Relaxed structures from a DFT study of the (10-12) twin boundary in WC-type TaN

They can include metastable forms and reference structures, such as a clean host or a free molecule. Learned potentials proposed many of the starting structures, and made any amorphous part.

One form of the boundary (TaN), relaxed in r2SCAN:
{"group": "Pmc2_1", "cell": {"a": 2.937, "b": 5.847, "c": 28.58}, "sites": [["N", "2a", 0, 0.0211, 0.5828], ["N", "2a", 0, 0.0783, 0.7748], ["N", "2a", 0, 0.2208, 0.9951], ["N", "2a", 0, 0.2625, 0.6718], ["N", "2a", 0, 0.3241, 0.3243], ["N", "2a", 0, 0.4614, 0.908], ["N", "2b", 0.5, 0.0839, 0.8666], ["N", "2b", 0.5, 0.1204, 0.2067], ["N", "2b", 0.5, 0.158, 0.4512], ["N", "2b", 0.5, 0.3586, 0.1267], ["N", "2b", 0.5, 0.3998, 0.5392], ["Ta", "2a", 0, 0.091, 0.9212], ["Ta", "2a", 0, 0.152, 0.5095], ["Ta", "2a", 0, 0.317, 0.8305], ["Ta", "2a", 0, 0.3663, 0.1863], ["Ta", "2a", 0, 0.3952, 0.5977], ["Ta", "2b", 0.5, 0.0167, 0.6409], ["Ta", "2b", 0.5, 0.2212, 0.2751], ["Ta", "2b", 0.5, 0.2268, 0.0534], ["Ta", "2b", 0.5, 0.2459, 0.7324], ["Ta", "2b", 0.5, 0.2923, 0.3779], ["Ta", "2b", 0.5, 0.4692, 0.9658]]}

The boundary's supercell (88 N and 88 Ta atoms), relaxed in r2SCAN:
176
Lattice="5.873 5.8473 0 -5.873 5.8473 0 0 0 28.5803" pbc="T T T"
Ta -2.936 4.958 0.271
Ta 0 4.958 0.271
Ta 2.937 4.958 0.271
Ta 0 10.805 0.271
N -1.468 3.509 1.118
N 1.469 3.509 1.118
N -1.468 9.356 1.118
N 1.468 9.356 1.118
Ta -4.404 7.173 1.526
Ta -1.468 7.173 1.526
Ta 1.469 7.173 1.526
Ta 4.405 7.173 1.526
N -2.936 5.723 2.366
N 0 5.723 2.366
N 2.937 5.722 2.366
N 0 11.57 2.366
Ta -2.936 3.535 2.79
Ta 0 3.535 2.79
Ta 2.937 3.535 2.79
Ta 0 9.382 2.79
N -1.468 2.096 3.62
N 1.469 2.097 3.62
N -1.468 7.944 3.62
N 1.468 7.944 3.62
Ta -4.405 5.748 4.027
Ta -1.468 5.748 4.027
Ta 1.469 5.748 4.028
Ta 4.405 5.748 4.027
N -2.936 4.311 4.91
N 0 4.311 4.91
N 2.937 4.311 4.91
N 0 10.158 4.91
Ta 0 2.14 5.321
Ta -2.936 7.988 5.321
Ta 0 7.987 5.321
Ta 2.937 7.987 5.32
N -4.404 6.551 5.906
N -1.468 6.551 5.906
N 1.468 6.552 5.906
N 4.405 6.552 5.906
Ta -4.403 4.41 6.642
Ta -1.469 4.409 6.642
Ta 1.467 4.41 6.643
Ta 4.406 4.41 6.643
N 0 5.391 7.849
N 2.936 5.39 7.848
N 0 11.238 7.849
N -2.936 5.391 7.851
Ta -4.405 7.145 7.859
Ta -1.468 7.145 7.859
Ta 1.469 7.147 7.858
Ta 4.405 7.148 7.858
N 0 1.896 9.266
N -2.937 7.744 9.266
N 0 7.744 9.266
N 2.936 7.744 9.267
Ta -2.937 3.994 9.443
Ta 0 3.994 9.443
Ta 2.936 3.994 9.443
Ta 0 9.841 9.443
N -4.405 5.357 10.476
N -1.469 5.357 10.476
N 1.468 5.356 10.475
N 4.405 5.356 10.475
Ta -1.468 1.709 10.8
Ta 1.468 1.709 10.8
Ta -1.469 7.557 10.8
Ta 1.468 7.557 10.8
N -2.937 3.15 11.66
N 0 3.15 11.66
N 2.936 3.15 11.66
N 0 8.997 11.66
Ta -2.937 5.315 12.036
Ta 0 5.315 12.036
Ta 2.936 5.315 12.036
Ta 0 11.163 12.036
N -4.405 6.771 12.894
N -1.469 6.771 12.894
N 1.468 6.771 12.893
N 4.404 6.771 12.893
Ta -1.469 3.104 13.311
Ta 1.468 3.104 13.311
Ta -1.468 8.952 13.311
Ta 1.468 8.952 13.311
N -2.937 4.557 14.149
N 0 4.557 14.149
N 2.936 4.557 14.149
N 0 10.404 14.149
Ta 0 0.889 14.561
Ta -2.937 6.737 14.561
Ta 0 6.737 14.561
Ta 2.936 6.737 14.561
N -1.468 2.338 15.408
N 1.468 2.338 15.408
N -1.469 8.186 15.408
N 1.468 8.186 15.408
Ta -4.405 4.522 15.817
Ta -1.469 4.522 15.817
Ta 1.468 4.522 15.817
Ta 4.404 4.522 15.817
N 0 0.125 16.656
N -2.937 5.972 16.656
N 0 5.972 16.656
N 2.936 5.972 16.656
Ta 0 2.312 17.08
Ta -2.937 8.16 17.08
Ta 0 8.16 17.08
Ta 2.936 8.16 17.08
N -1.468 3.751 17.91
N 1.468 3.751 17.91
N -1.469 9.598 17.91
N 1.468 9.598 17.91
Ta -4.405 5.946 18.318
Ta -1.469 5.946 18.318
Ta 1.468 5.946 18.318
Ta 4.405 5.946 18.318
N 0 1.536 19.2
N -2.937 7.383 19.2
N 0 7.384 19.2
N 2.936 7.384 19.2
Ta -2.937 3.708 19.611
Ta 0 3.707 19.611
Ta 2.936 3.707 19.611
Ta 0 9.555 19.611
N -4.405 5.143 20.196
N -1.468 5.143 20.196
N 1.468 5.143 20.196
N 4.404 5.143 20.196
Ta -4.406 7.284 20.933
Ta -1.467 7.284 20.933
Ta 1.469 7.285 20.932
Ta 4.403 7.285 20.932
N 0 0.457 22.139
Ta -4.405 4.547 22.148
Ta -1.469 4.548 22.148
Ta 1.468 4.55 22.149
Ta 4.405 4.549 22.149
N -2.936 6.305 22.138
N 0 6.304 22.139
N 2.936 6.303 22.141
N -2.936 3.951 23.557
N 0 3.951 23.557
N 2.937 3.951 23.557
N 0 9.798 23.557
Ta 0 1.853 23.733
Ta -2.936 7.7 23.733
Ta 0 7.7 23.733
Ta 2.937 7.7 23.734
N -4.405 6.338 24.766
N -1.468 6.338 24.765
N 1.469 6.338 24.766
N 4.405 6.338 24.766
Ta -1.468 4.138 25.09
Ta 1.469 4.138 25.09
Ta -1.468 9.985 25.09
Ta 1.468 9.985 25.09
N 0 2.698 25.95
N -2.936 8.545 25.95
N 0 8.545 25.95
N 2.937 8.545 25.95
Ta 0 0.532 26.326
Ta -2.936 6.379 26.326
Ta 0 6.379 26.326
Ta 2.937 6.379 26.326
N -4.404 4.923 27.184
N -1.468 4.923 27.184
N 1.469 4.923 27.184
N 4.405 4.923 27.184
Ta -1.468 2.743 27.601
Ta 1.468 2.743 27.601
Ta -1.468 8.59 27.601
Ta 1.469 8.59 27.601
N 0 1.29 28.439
N -2.936 7.138 28.44
N 0 7.138 28.439
N 2.937 7.138 28.44

The cleaved cell (22 N and 22 Ta atoms, net moment 0.7 μB), relaxed in r2SCAN:
44
Lattice="2.9365 0 0 0 5.8473 0 0 0 41.5803" pbc="T T F"
N 0.001 0.404 6.959
Ta 1.469 4.718 7.052
Ta 1.469 1.74 7.677
N 0.001 1.887 9.207
Ta 0.001 3.975 9.512
N 1.469 5.3 10.517
Ta 1.469 1.647 10.752
N 0.001 3.09 11.656
Ta 0.001 5.263 12.066
N 1.469 0.876 12.895
Ta 1.469 3.038 13.308
N 0.001 4.497 14.157
Ta 0.001 0.835 14.567
N 1.469 2.282 15.412
Ta 1.469 4.464 15.82
N 0.001 0.067 16.661
Ta 0.001 2.256 17.085
N 1.469 3.695 17.915
Ta 1.469 0.043 18.321
N 0.001 1.48 19.2
Ta 0.001 3.651 19.616
N 1.469 5.089 20.202
Ta 1.469 1.385 20.933
N 0.001 0.405 22.146
Ta 1.469 4.504 22.158
N 0.001 3.899 23.559
Ta 0.001 1.799 23.739
N 1.469 0.438 24.769
Ta 1.469 4.085 25.095
N 0.001 2.644 25.95
Ta 0.001 0.479 26.331
N 1.469 4.871 27.179
Ta 1.469 2.691 27.608
N 0.001 1.241 28.441
Ta 0.001 4.911 28.857
N 1.469 3.465 29.673
Ta 1.469 1.266 30.128
N 0.001 5.685 30.979
Ta 0.001 3.509 31.343
N 1.469 2.073 32.11
Ta 1.469 5.678 32.735
N 0.001 4.262 33.337
Ta 0.001 2.165 33.855
N 1.469 1.205 34.621

The cleaved cell (22 N and 22 Ta atoms, net moment 0.8 μB), relaxed in r2SCAN:
44
Lattice="2.9365 0 0 0 5.8473 0 0 0 41.5803" pbc="T T F"
Ta 1.469 0.334 7.05
N 0.001 1.78 7.859
Ta 0.001 3.958 8.158
N 1.469 5.425 9.036
Ta 1.469 1.764 9.461
N 0.001 3.221 10.298
Ta 0.001 5.387 10.701
N 1.469 0.99 11.558
Ta 1.469 3.181 11.966
N 0.001 4.626 12.803
Ta 0.001 0.966 13.22
N 1.469 2.415 14.062
Ta 1.469 4.598 14.474
N 0.001 0.2 15.311
Ta 0.001 2.389 15.737
N 1.469 3.829 16.566
Ta 1.469 0.177 16.975
N 0.001 1.614 17.852
Ta 0.001 3.785 18.269
N 1.469 5.222 18.855
Ta 1.469 1.519 19.586
N 0.001 0.54 20.8
Ta 1.469 4.637 20.812
N 0.001 4.033 22.213
Ta 0.001 1.935 22.393
N 1.469 0.571 23.423
Ta 1.469 4.219 23.75
N 0.001 2.778 24.605
Ta 0.001 0.612 24.985
N 1.469 5.003 25.838
Ta 1.469 2.824 26.261
N 0.001 1.372 27.091
Ta 0.001 5.039 27.512
N 1.469 3.592 28.352
Ta 1.469 1.408 28.768
N 0.001 5.81 29.581
Ta 0.001 3.611 30.038
N 1.469 2.182 30.888
Ta 1.469 0.006 31.253
N 0.001 4.417 32.019
Ta 0.001 2.175 32.644
N 1.469 0.758 33.247
Ta 1.469 4.509 33.765
N 0.001 3.548 34.531
